Relaxed structures from a DFT study of the aqueous cleavage of the Si-Si bond of SiH-Si under the dimer of a nine-atom cage cut from Si(100) and capped with H (a cluster model of silicon) by OH⁻; 3 further explicit waters

They can include metastable forms and fragments. Learned potentials proposed many of the starting structures.

The reactants' complex (21 H, 4 O and 9 Si atoms, charge -1, singlet), relaxed in B3LYP-D4 in a continuum of water:
34
pbc="F F F"
Si -3.542 0.629 0.668
Si -3.255 0.364 -1.647
Si -2.728 -1.879 -2.123
Si -0.875 -2.62 -0.876
Si -1.301 -2.24 1.402
Si -1.385 0.111 1.452
Si 0.078 0.819 -0.277
Si -1.335 1.681 -1.95
Si 0.937 -1.162 -1.205
O 2.805 3.071 2.268
O 3.863 0.883 1.301
O 3.938 1.185 -1.291
O 2.26 -0.754 2.541
H -3.922 2.038 0.969
H -4.58 -0.267 1.248
H -4.426 0.805 -2.455
H -3.905 -2.741 -1.82
H -2.435 -2.017 -3.578
H -0.573 -4.043 -1.2
H -2.578 -2.845 1.87
H -0.193 -2.786 2.234
H -1.074 0.701 2.782
H 1.11 1.789 0.171
H -0.736 1.555 -3.307
H -1.663 3.115 -1.716
H 2.126 -1.672 -0.471
H 1.302 -0.993 -2.638
H 1.918 3.092 1.881
H 4.767 0.786 1.633
H 3.227 2.225 1.892
H 3.204 1.782 -1.495
H 3.905 1.068 -0.28
H 2.162 -1.533 1.977
H 2.904 -0.145 2.041

The products' complex (21 H, 4 O and 9 Si atoms, charge -1, singlet), relaxed in B3LYP-D4 in a continuum of water:
34
pbc="F F F"
Si -1.75 -0.625 2.987
Si 0.549 -1.106 2.918
Si 0.78 -3.073 1.661
Si -0.014 -2.803 -0.536
Si -2.084 -1.696 -0.593
Si -2.116 0.183 0.81
Si -0.322 1.709 0.536
Si 1.487 0.675 1.691
Si 1.525 -1.67 -1.899
O -0.015 2.225 -0.96
O 2.513 2.583 -1.681
O -0.953 1.172 -3.201
O -0.71 4.696 -1.641
H -2.567 -1.825 3.319
H -2.047 0.423 4.004
H 1.159 -1.3 4.265
H 2.209 -3.495 1.609
H 0.012 -4.176 2.305
H -0.183 -4.163 -1.13
H -3.156 -2.646 -0.178
H -2.373 -1.31 -2.006
H -3.453 0.838 0.686
H -0.714 2.83 1.46
H 2.55 0.145 0.792
H 2.15 1.635 2.621
H 1.146 -1.854 -3.325
H 2.896 -2.215 -1.705
H -0.619 1.527 -2.326
H 1.562 2.428 -1.406
H 2.881 1.693 -1.777
H -1.474 0.389 -2.973
H 1.55 -0.22 -1.603
H 0.024 5.259 -1.357
H -0.441 3.771 -1.365

An intermediate (21 H, 4 O and 9 Si atoms, charge -1, singlet), relaxed in B3LYP-D4 in a continuum of water:
34
pbc="F F F"
Si 2.14 -0.969 2.967
Si 0.274 0.318 3.584
Si -1.619 -1.034 3.279
Si -1.957 -1.66 1.04
Si 0.066 -2.541 0.231
Si 1.868 -1.084 0.635
Si 1.323 1.143 0.071
Si 0.35 2.075 2.022
Si -2.531 0.178 -0.344
O 0.336 1.268 -1.28
O 0.333 3.115 -3.406
O 0.862 -0.549 -3.315
O 0.093 1.084 -5.381
H 2.139 -2.314 3.607
H 3.414 -0.289 3.336
H 0.352 0.818 4.988
H -2.818 -0.303 3.787
H -1.45 -2.226 4.164
H -2.899 -2.827 1.119
H -0.04 -2.755 -1.245
H 0.418 -3.868 0.82
H 3.101 -1.555 -0.062
H 2.561 1.889 -0.281
H -0.982 2.684 1.765
H 1.243 3.15 2.545
H -3.384 -0.601 -1.333
H -3.647 0.766 0.503
H -0.64 1.027 -1.067
H 0.227 2.484 -4.151
H 0.351 2.535 -2.616
H 0.369 -1.355 -3.099
H 0.671 0.07 -2.572
H 0.31 0.4 -4.701
H -0.835 0.925 -5.61

An intermediate (21 H, 4 O and 9 Si atoms, charge -1, singlet), relaxed in B3LYP-D4 in a continuum of water:
34
pbc="F F F"
Si -3.248 -1.672 -1.057
Si -1.974 -1.232 -2.976
Si 0.043 -2.424 -2.881
Si 1.214 -1.823 -0.934
Si -0.204 -2.347 0.859
Si -1.904 -0.733 0.628
Si -0.668 1.195 -0.015
Si -1.477 1.001 -2.449
Si 1.467 0.515 -0.738
O -0.058 1.5 1.72
O 1.714 0.18 3.271
O 1.644 3.626 1.615
O 3.65 2.178 2.956
H -4.569 -0.985 -1.175
H -3.533 -3.109 -0.78
H -2.709 -1.576 -4.233
H -0.166 -3.902 -2.89
H 0.867 -2.106 -4.085
H 2.518 -2.549 -0.878
H -0.719 -3.745 0.777
H 0.517 -2.229 2.159
H -2.635 -0.577 1.923
H -1.263 2.569 -0.064
H -0.646 1.582 -3.562
H -2.799 1.711 -2.61
H 2.612 0.77 0.189
H 1.853 1.104 -2.052
H -0.773 1.765 2.321
H 1.854 -0.708 2.911
H 1.042 0.599 2.667
H 1.244 4.354 2.113
H 0.987 2.882 1.672
H 3.078 1.392 3.105
H 3.041 2.793 2.49
